Relaxed crystal structures

Bi4As2S3 (P-3m1), relaxed in r2SCAN+rVV10:
{"group": "P-3m1", "cell": {"a": 4.109, "c": 16.239}, "sites": [["Bi", "2c", 0, 0, 0.3339], ["Bi", "2d", "1/3", "2/3", 0.1126], ["As", "2d", "1/3", "2/3", 0.7887], ["S", "1a", 0, 0, 0], ["S", "2d", "1/3", "2/3", 0.4179]]}

Pb3Bi2Po2S4 (R-3m), relaxed in r2SCAN+rVV10:
{"group": "R-3m", "cell": {"a": 4.261, "c": 61.396}, "sites": [["Pb", "3a", 0, 0, 0], ["Pb", "6c", 0, 0, 0.2783], ["Bi", "6c", 0, 0, 0.4438], ["Po", "6c", 0, 0, 0.1922], ["S", "6c", 0, 0, 0.0823], ["S", "6c", 0, 0, 0.3608]]}

KBiS2 (R-3m), relaxed in r2SCAN+rVV10:
{"group": "R-3m", "cell": {"a": 4.104, "c": 22.039}, "sites": [["K", "3a", 0, 0, 0], ["Bi", "3b", 0, 0, 0.5], ["S", "6c", 0, 0, 0.2381]]}
